Relaxed structures: P-3m1 PtSe2(0001) on F-43m BP(111)B

3 cells of PtSe2(0001) on 4 of BP(111)B, with [01-10] along [10-1]; the film is strained by −0.9% and −0.9% in the plane and +1.5% along its normal. The learned potential PET-MAD placed the film on the substrate, for up to three pairs of terminations. DFT then relaxed up to 6 Å on each side of the interface, with the rest of the substrate held and the rest of the film rigid, and the same atoms of each slab alone.

The interface (36 B, 36 P, 9 Pt and 18 Se atoms), relaxed in r2SCAN+rVV10:
99
Lattice="6.4021 0 0 -3.201 5.5444 0 0 0 50.4" pbc="T T F"
B 0.001 0.061 6.697
B -1.555 2.751 6.696
B 1.553 2.755 6.696
P 1.666 0.895 6.875
P 4.736 0.891 6.876
P 3.2 3.703 6.927
P -0.001 3.779 6.872
B 1.612 0.921 8.915
B 4.798 0.921 8.916
B 0.004 3.706 8.914
B 3.204 3.699 8.968
P 0.004 1.849 9.56
P 3.204 1.844 9.576
P -1.592 4.624 9.574
P 1.598 4.625 9.576
B 0 1.848 11.533
B 3.201 1.848 11.533
B -1.601 4.62 11.533
B 1.601 4.62 11.533
P 0 0 12.186
P 3.201 0 12.186
P -1.601 2.772 12.186
P 1.601 2.772 12.186
B 0 0 14.146
B 3.201 0 14.146
B -1.6 2.772 14.146
B 1.601 2.772 14.146
P 1.601 0.924 14.8
P 4.802 0.924 14.8
P 0 3.696 14.8
P 3.201 3.696 14.8
B 1.601 0.924 16.76
B 4.802 0.924 16.76
B 0 3.696 16.76
B 3.201 3.696 16.76
P 0 1.848 17.413
P 3.201 1.848 17.413
P -1.601 4.62 17.413
P 1.601 4.62 17.413
B 0 1.848 19.374
B 3.201 1.848 19.374
B -1.601 4.62 19.374
B 1.601 4.62 19.374
P 0 0 20.027
P 3.201 0 20.027
P -1.6 2.772 20.027
P 1.601 2.772 20.027
B 0 0 21.987
B 3.201 0 21.987
B -1.601 2.772 21.987
B 1.601 2.772 21.987
P 1.601 0.924 22.641
P 4.802 0.924 22.641
P 0 3.696 22.641
P 3.201 3.696 22.641
B 1.6 0.925 24.607
B 4.805 0.925 24.612
B 0 3.698 24.596
B 3.206 3.698 24.599
P 1.603 4.615 25.246
P 3.199 1.85 25.259
P 0.002 1.858 25.269
P -1.596 4.622 25.254
B 3.217 1.849 27.231
B -1.595 4.626 27.231
B 1.607 4.613 27.196
B 0.001 1.834 27.254
P -1.595 2.786 27.845
P 0.017 5.531 27.83
P 3.205 5.533 27.841
P 1.608 2.767 27.893
B 1.801 3.103 29.826
Se 3.742 2.715 30.276
Se 0.472 4.584 30.296
Se 0.363 0.698 30.563
Pt 4.634 0.717 31.89
Pt 1.413 2.522 31.884
Pt -1.756 4.409 31.868
Se 2.465 4.353 33.15
Se 2.518 0.661 33.202
Se -0.751 2.556 33.213
Se 0.362 0.73 35.796
Se 3.563 2.579 35.796
Se 0.362 4.427 35.796
Pt 4.629 0.732 37.12
Pt 1.428 2.58 37.12
Pt -1.773 4.429 37.12
Se 2.495 0.733 38.443
Se -0.706 2.581 38.443
Se 2.495 4.429 38.443
Se 0.365 0.728 41.168
Se 3.566 2.576 41.168
Se 0.365 4.424 41.168
Pt 4.634 0.73 42.474
Pt 1.433 2.578 42.474
Pt -1.768 4.426 42.474
Se 2.5 0.73 43.799
Se -0.701 2.578 43.799
Se 2.5 4.426 43.799

The strained slab of P-3m1 PtSe2(0001) alone (9 Pt and 18 Se atoms), relaxed in r2SCAN+rVV10:
27
Lattice="6.4021 0 0 -3.201 5.5444 0 0 0 26.88" pbc="T T F"
Se 0.515 0.914 6.757
Se 3.716 2.763 6.757
Se 0.515 4.611 6.758
Pt 4.783 0.915 8.084
Pt 1.582 2.763 8.085
Pt -1.618 4.611 8.085
Se 2.649 0.914 9.392
Se -0.553 2.762 9.391
Se 2.648 4.61 9.391
Se 0.511 0.92 12.12
Se 3.712 2.768 12.12
Se 0.511 4.616 12.12
Pt 4.778 0.922 13.444
Pt 1.577 2.77 13.444
Pt -1.624 4.618 13.444
Se 2.644 0.922 14.766
Se -0.557 2.77 14.766
Se 2.644 4.618 14.766
Se 0.514 0.917 17.491
Se 3.715 2.765 17.491
Se 0.514 4.614 17.491
Pt 4.783 0.919 18.797
Pt 1.582 2.767 18.797
Pt -1.619 4.615 18.797
Se 2.649 0.919 20.123
Se -0.552 2.768 20.123
Se 2.649 4.616 20.123

The interface (36 B, 36 P, 9 Pt and 18 Se atoms), relaxed in r2SCAN+rVV10:
99
Lattice="6.4021 0 0 -3.201 5.5444 0 0 0 53.76" pbc="T T F"
P 1.587 4.622 7.322
B 4.802 0.729 8.704
B 0.148 3.811 8.723
B 3.023 3.791 8.719
B 1.595 0.944 9.029
P -0.027 1.871 9.196
P 3.217 1.855 9.198
P -1.608 4.614 9.206
P 1.591 4.612 9.706
B -0.006 1.839 11.297
B 3.209 1.855 11.299
B -1.595 4.606 11.288
B 1.591 4.622 11.56
P 3.179 0.021 12.008
P 1.599 2.758 12.01
P 4.802 2.763 11.967
P -3.176 5.535 12.005
B 0 0 13.962
B 3.201 0 13.962
B -1.6 2.772 13.962
B 1.601 2.772 13.962
P 1.601 0.924 14.615
P 4.802 0.924 14.615
P 0 3.696 14.615
P 3.201 3.696 14.615
B 1.601 0.924 16.576
B 4.802 0.924 16.576
B 0 3.696 16.576
B 3.201 3.696 16.576
P 0 1.848 17.229
P 3.201 1.848 17.229
P -1.601 4.62 17.229
P 1.601 4.62 17.229
B 0 1.848 19.189
B 3.201 1.848 19.189
B -1.601 4.62 19.189
B 1.601 4.62 19.189
P 0 0 19.843
P 3.201 0 19.843
P -1.6 2.772 19.843
P 1.601 2.772 19.843
B 0 0 21.803
B 3.201 0 21.803
B -1.601 2.772 21.803
B 1.601 2.772 21.803
P 1.601 0.924 22.456
P 4.802 0.924 22.456
P 0 3.696 22.456
P 3.201 3.696 22.456
B 1.601 0.924 24.417
B 4.802 0.924 24.417
B 0 3.696 24.417
B 3.201 3.696 24.417
P 0 1.848 25.07
P 3.201 1.848 25.07
P -1.601 4.62 25.07
P 1.601 4.62 25.07
B -0.002 1.844 27.043
B 3.203 1.847 27.005
B -1.601 4.626 27.044
B 1.605 4.619 27.043
P 3.206 0.002 27.688
P 6.402 0 27.684
P 1.601 2.767 27.686
P 4.798 2.776 27.686
B -0.001 0.001 29.602
B 3.209 0.498 29.57
B 2.024 2.511 29.567
B 4.362 2.529 29.568
P 1.556 0.88 30.412
P 4.859 0.909 30.409
P 3.18 3.753 30.404
Se -0.071 3.709 33.036
Se 6.331 0.008 33.072
Se 3.134 1.862 33.056
Pt 4.187 0.005 34.379
Pt 0.997 1.873 34.377
Pt 4.211 3.701 34.383
Se 2.056 0.025 35.691
Se 5.261 1.845 35.692
Se 2.075 3.708 35.691
Se 6.3 0.016 38.433
Se 3.099 1.864 38.433
Se -0.102 3.712 38.433
Pt 4.165 0.018 39.757
Pt 0.964 1.866 39.757
Pt 4.165 3.714 39.757
Se 2.031 0.018 41.08
Se 5.232 1.866 41.08
Se 2.031 3.714 41.08
Se 6.303 0.013 43.805
Se 3.102 1.861 43.805
Se -0.099 3.709 43.805
Pt 4.17 0.015 45.111
Pt 0.969 1.863 45.111
Pt 4.17 3.711 45.111
Se 2.036 0.015 46.436
Se 5.237 1.863 46.436
Se 2.036 3.712 46.436

The slab of F-43m BP(111)B alone (36 B and 36 P atoms), relaxed in r2SCAN+rVV10:
72
Lattice="6.4021 0 0 -3.201 5.5444 0 0 0 38.4" pbc="T T F"
P 1.587 4.622 7.642
B 4.802 0.729 9.023
B 0.148 3.811 9.043
B 3.023 3.791 9.039
B 1.595 0.944 9.349
P -0.027 1.871 9.516
P 3.217 1.855 9.518
P -1.608 4.614 9.526
P 1.591 4.612 10.026
B -0.006 1.839 11.617
B 3.209 1.855 11.619
B -1.595 4.606 11.608
B 1.591 4.622 11.88
P 3.179 0.021 12.328
P 1.599 2.758 12.33
P 4.802 2.763 12.286
P -3.176 5.535 12.325
B 0 0 14.282
B 3.201 0 14.282
B -1.6 2.772 14.282
B 1.601 2.772 14.282
P 1.601 0.924 14.935
P 4.802 0.924 14.935
P 0 3.696 14.935
P 3.201 3.696 14.935
B 1.601 0.924 16.896
B 4.802 0.924 16.896
B 0 3.696 16.896
B 3.201 3.696 16.896
P 0 1.848 17.549
P 3.201 1.848 17.549
P -1.601 4.62 17.549
P 1.601 4.62 17.549
B 0 1.848 19.509
B 3.201 1.848 19.509
B -1.601 4.62 19.509
B 1.601 4.62 19.509
P 0 0 20.163
P 3.201 0 20.163
P -1.6 2.772 20.163
P 1.601 2.772 20.163
B 0 0 22.123
B 3.201 0 22.123
B -1.601 2.772 22.123
B 1.601 2.772 22.123
P 1.601 0.924 22.776
P 4.802 0.924 22.776
P 0 3.696 22.776
P 3.201 3.696 22.776
B 1.601 0.924 24.737
B 4.802 0.924 24.737
B 0 3.696 24.737
B 3.201 3.696 24.737
P 0 1.848 25.39
P 3.201 1.848 25.39
P -1.601 4.62 25.39
P 1.601 4.62 25.39
B 0.001 1.847 27.353
B 3.203 1.849 27.357
B -1.601 4.622 27.353
B 1.605 4.622 27.353
P 0.002 0.002 27.979
P -1.588 2.78 28.014
P 1.591 2.779 28.013
P 0.001 5.532 28.012
B 0.002 0.001 29.877
B 3.204 0.46 29.908
B 2.001 2.544 29.909
B 4.406 2.544 29.91
P 1.541 0.889 30.712
P 4.866 0.889 30.714
P 3.203 3.77 30.714
